Relaxed structures from a DFT study of interstitial F in amorphous In-Ga oxide (In:Ga = 1:5)

They can include metastable forms and reference structures, such as a clean host or a free molecule. Learned potentials proposed many of the starting structures, and made any amorphous part.

A periodic cell (FGa60In12O108, charge -1), relaxed in r2SCAN:
181
Lattice="13.1346 0 0 0 13.1346 0 0 0 13.1346" pbc="T T T"
O 9.399 1.788 0.191
O 6.604 9.648 0.184
Ga 0.556 6.522 0.418
O 1.005 12.613 0.457
Ga 2.161 9.422 0.553
Ga 10.454 7.535 0.676
O 11.627 10.906 0.713
O 9.313 9.036 0.799
O 7.767 4.501 0.894
Ga 0.059 3.357 1.141
F 7.12 7.27 1.101
O 4.386 7.439 1.109
O 8.69 11.571 1.099
Ga 3.162 2.11 1.205
O 1.729 7.734 1.242
O 6.85 0.711 1.389
In 6.412 2.939 1.547
O 0.152 5.16 1.589
O 3.467 0.357 1.835
Ga 10.085 2.218 1.805
In 5.696 8.886 1.902
Ga 5.175 12.757 1.858
O 1.52 2.497 1.956
O 4.373 3.245 1.95
O 10.001 6.296 1.989
Ga 1.961 12.397 1.98
O 11.8 2.688 2.081
O 2.249 10.538 2.11
O 11.655 8.221 2.177
Ga 8.226 12.905 2.252
Ga 8.646 5.156 2.357
Ga 11.742 10.051 2.366
Ga 8.626 10.169 2.36
O 5.398 10.989 2.404
Ga 3.161 7.243 2.548
O 9.599 0.778 2.939
O 9.451 3.594 2.92
O 2.699 5.488 2.939
O 7.449 8.994 3.142
O 10.197 10.479 3.316
Ga 10.92 7.126 3.446
O 1.303 0.043 3.512
Ga 3.868 4.148 3.532
O 4.476 8.282 3.495
O 6.67 3.046 3.633
In 0.748 5.32 3.643
O 12.981 10.463 3.558
O 7.866 11.686 3.619
O 5.523 0.103 3.71
Ga 1.515 9.819 3.677
Ga 1.331 1.965 3.755
O 7.769 5.884 3.804
O 1.85 8.016 3.912
O 11.88 5.756 4.132
Ga 6.094 11.48 4.083
In 11.131 3.788 4.168
O 0.157 3.36 4.315
O 2.945 2.753 4.363
Ga 7.991 7.687 4.362
O 4.961 5.186 4.486
Ga 6.644 4.639 4.639
O 9.787 7.981 4.565
Ga 9.838 0.723 4.814
In 6.239 1.468 5.114
O 11.213 1.882 5.125
Ga 10.088 10.52 5.148
Ga 5.025 8.59 5.208
O 1.848 10.663 5.306
Ga 1.505 12.552 5.295
O 5.128 10.487 5.353
O 8.322 1.558 5.519
O 1.165 1.344 5.647
O 1.234 5.876 5.585
O 6.68 7.879 5.631
Ga 2.094 7.489 5.695
O 9.849 12.288 5.743
O 9.797 4.393 5.822
O 3.259 13.111 5.909
O 11.525 9.637 5.999
Ga 3.103 1.962 6.082
Ga 12.785 2.324 6.115
O 3.816 7.695 6.241
O 13.046 12.037 6.22
O 6.335 12.646 6.206
O 8.678 9.959 6.286
O 4.864 2.415 6.366
O 7.144 4.128 6.372
Ga 0.196 10.152 6.385
Ga 8.697 3.082 6.495
Ga 4.597 11.974 6.453
O 1.099 8.516 6.84
O 12.31 3.932 6.92
Ga 13.078 5.634 6.899
Ga 10.604 8.304 6.88
O 11.597 6.715 6.967
O 9.108 7.187 6.957
In 8.115 11.865 7.011
Ga 10.073 5.625 7.165
O 3.834 5.177 7.434
In 7.551 8.427 7.54
O 2.206 2.846 7.553
O 12.486 1.465 7.781
In 5.559 4.011 7.777
Ga 4.366 6.979 7.945
Ga 12.79 12.796 7.851
O 9.465 2.36 8.007
O 5.518 8.579 8.079
O 4.328 11.395 8.173
O 6.658 1.912 8.281
Ga 2.362 4.577 8.31
O 0.967 5.725 8.336
O 0.101 10.154 8.335
O 1.358 12.87 8.545
O 10.344 9.193 8.603
In 11.415 3.021 8.74
O 5.87 6.009 8.666
Ga 1.485 8.787 8.712
O 7.333 10.48 8.724
O 3.624 0.761 8.79
Ga 1.929 1.515 8.808
O 10.134 4.86 8.827
O 8.491 12.771 8.846
Ga 5.492 10.173 8.931
O 11.445 12.132 8.92
Ga 8.252 1.457 9.048
O 2.922 7.506 8.975
Ga 5.173 1.548 9.312
Ga 11.682 10.309 9.254
Ga 2.847 11.998 9.303
O 8.122 7.494 9.43
O 2.478 10.137 9.668
O 4.974 3.339 9.777
Ga 9.606 8.294 10.125
O 1.1 2.183 10.249
O 12.334 4.265 10.216
O 2.385 4.678 10.176
Ga 6.778 6.494 10.156
O 0.711 7.907 10.198
Ga 8.222 11.4 10.182
Ga 10.92 5.397 10.428
O 10.96 1.722 10.475
Ga 2.045 6.535 10.489
O 11.046 7.21 10.502
Ga 11.153 13.041 10.521
O 5.062 10.161 10.689
O 5.45 0.584 10.815
O 8.232 1.803 10.856
Ga 0.838 3.974 11.073
O 7.171 4.888 11.055
Ga 3.39 9.366 11.08
O 11.591 9.882 11.053
O 9.749 12.07 11.143
O 2.617 12.595 11.062
O 8.715 9.505 11.248
Ga 12.544 8.328 11.393
Ga 5.549 3.889 11.456
O 12.643 12.669 11.516
O 3.254 7.576 11.556
O 7.178 11.838 11.613
Ga 9.761 2.477 11.67
O 9.928 4.341 11.739
O 6.232 7.451 11.659
Ga 4.008 0.273 11.896
In 1.079 0.931 11.943
O 1.021 5.74 11.971
In 7.045 0.717 12.252
Ga 5.699 10.85 12.307
O 4.551 5.03 12.397
Ga 8.381 5.18 12.412
Ga 4.658 6.8 12.547
O 9.054 6.909 12.46
O 0.75 9.704 12.516
O 3.048 1.703 12.571
O 0.329 2.887 12.562
O 6.073 2.563 12.669
Ga 7.707 8.283 12.67
In 9.863 10.704 12.687
Ga 13.057 11.331 12.741
O 3.636 10.008 12.798
O 12.107 7.361 12.916
O 5.067 12.438 13.089

A periodic cell (FGa60In12O108, charge -1), relaxed in HSE06:
181
Lattice="13.1346 0 0 0 13.1346 0 0 0 13.1346" pbc="T T T"
O 9.419 1.792 0.191
O 6.596 9.645 0.175
Ga 0.555 6.514 0.417
O 0.997 12.627 0.467
Ga 2.137 9.424 0.556
Ga 10.448 7.53 0.677
O 11.605 10.914 0.721
O 9.316 9.035 0.803
O 7.772 4.492 0.897
Ga 0.066 3.345 1.14
F 7.106 7.271 1.084
O 4.378 7.455 1.103
O 8.692 11.562 1.098
Ga 3.16 2.099 1.213
O 1.724 7.73 1.238
O 6.843 0.705 1.375
In 6.403 2.946 1.543
O 0.167 5.147 1.584
O 3.469 0.349 1.838
Ga 10.099 2.206 1.806
In 5.688 8.892 1.892
Ga 5.172 12.748 1.852
O 1.525 2.494 1.963
O 4.369 3.237 1.953
O 9.996 6.29 1.984
Ga 1.954 12.404 1.985
O 11.812 2.667 2.068
O 2.225 10.547 2.108
O 11.636 8.222 2.178
Ga 8.219 12.898 2.239
Ga 8.653 5.142 2.356
Ga 11.718 10.048 2.37
Ga 8.622 10.163 2.359
O 5.381 10.984 2.401
Ga 3.163 7.248 2.547
O 9.581 0.775 2.936
O 9.478 3.592 2.912
O 2.691 5.498 2.951
O 7.438 8.988 3.12
O 10.18 10.467 3.333
Ga 10.908 7.12 3.44
O 1.306 0.049 3.519
Ga 3.853 4.148 3.526
O 4.5 8.261 3.491
O 6.679 3.035 3.619
In 0.741 5.307 3.637
O 12.963 10.454 3.551
O 7.846 11.678 3.596
O 5.529 0.098 3.705
Ga 1.499 9.833 3.675
Ga 1.326 1.967 3.761
O 7.759 5.868 3.79
O 1.877 8.046 3.911
O 11.874 5.746 4.107
Ga 6.083 11.473 4.071
In 11.131 3.788 4.174
O 0.149 3.36 4.306
Ga 7.975 7.675 4.332
O 2.936 2.757 4.368
O 4.961 5.162 4.476
O 9.761 7.963 4.542
Ga 6.64 4.622 4.628
Ga 9.825 0.724 4.808
In 6.242 1.46 5.101
O 11.203 1.882 5.114
Ga 5.031 8.588 5.204
Ga 10.076 10.51 5.164
O 5.122 10.491 5.345
O 1.826 10.676 5.299
Ga 1.501 12.561 5.302
O 8.317 1.568 5.516
O 1.157 1.351 5.649
O 1.216 5.906 5.56
O 6.693 7.894 5.623
Ga 2.099 7.503 5.689
O 9.824 12.287 5.73
O 9.796 4.395 5.824
O 3.255 13.113 5.918
O 11.519 9.636 6.012
Ga 3.113 1.963 6.082
Ga 12.768 2.31 6.113
O 3.824 7.693 6.238
O 13.053 12.041 6.243
O 6.334 12.645 6.208
O 8.667 9.977 6.311
O 4.878 2.408 6.35
O 7.138 4.128 6.366
Ga 0.197 10.158 6.396
Ga 8.691 3.088 6.493
Ga 4.598 11.975 6.454
O 1.119 8.533 6.84
O 12.313 3.922 6.91
Ga 13.086 5.619 6.884
Ga 10.643 8.304 6.932
O 11.613 6.707 6.957
O 9.14 7.208 6.974
In 8.107 11.876 7.012
Ga 10.082 5.632 7.154
O 3.848 5.17 7.444
In 7.565 8.433 7.525
O 2.235 2.833 7.566
O 12.46 1.465 7.777
In 5.564 4.01 7.774
Ga 4.373 6.979 7.944
Ga 12.801 12.809 7.866
O 9.453 2.383 8.011
O 5.54 8.583 8.079
O 4.331 11.387 8.17
O 6.655 1.924 8.301
Ga 2.374 4.574 8.311
O 0.973 5.704 8.314
O 0.101 10.136 8.341
O 1.371 12.88 8.546
O 10.365 9.193 8.624
In 11.41 3.024 8.733
O 5.874 6.01 8.666
Ga 1.491 8.779 8.716
O 7.332 10.506 8.741
O 3.644 0.754 8.805
Ga 1.961 1.513 8.826
O 10.154 4.866 8.812
O 8.498 12.789 8.832
Ga 5.5 10.173 8.935
O 11.475 12.133 8.943
Ga 8.253 1.471 9.05
O 2.92 7.493 8.966
Ga 5.178 1.559 9.331
Ga 11.697 10.313 9.275
Ga 2.849 11.989 9.302
O 8.124 7.512 9.423
O 2.488 10.129 9.666
O 4.984 3.35 9.778
Ga 6.786 6.505 10.148
Ga 9.608 8.296 10.137
O 12.329 4.25 10.217
O 2.374 4.682 10.173
O 0.72 7.905 10.209
Ga 8.22 11.438 10.172
O 1.119 2.176 10.257
Ga 10.919 5.388 10.423
O 10.945 1.718 10.467
Ga 2.055 6.534 10.496
O 11.039 7.198 10.511
Ga 11.154 13.044 10.533
O 5.06 10.175 10.693
O 5.441 0.604 10.838
O 8.236 1.792 10.861
Ga 0.836 3.972 11.071
O 7.172 4.904 11.059
Ga 3.394 9.37 11.087
O 11.586 9.862 11.056
O 9.762 12.039 11.127
O 2.612 12.596 11.054
O 8.716 9.486 11.272
Ga 12.543 8.319 11.399
Ga 5.555 3.906 11.456
O 3.276 7.574 11.536
O 12.633 12.682 11.541
O 6.237 7.453 11.65
O 7.188 11.867 11.609
Ga 9.762 2.476 11.671
O 9.916 4.338 11.725
Ga 3.998 0.258 11.902
In 1.079 0.932 11.946
O 1.024 5.738 11.971
In 7.033 0.739 12.251
Ga 5.728 10.862 12.294
O 4.564 5.042 12.4
Ga 8.38 5.18 12.416
Ga 4.668 6.809 12.547
O 9.053 6.902 12.472
O 0.72 9.717 12.539
O 3.044 1.68 12.586
O 0.343 2.885 12.561
O 6.086 2.584 12.671
Ga 7.71 8.284 12.663
In 9.853 10.698 12.689
O 3.603 10.001 12.797
Ga 13.043 11.346 12.769
O 12.108 7.356 12.923
O 5.057 12.421 13.086
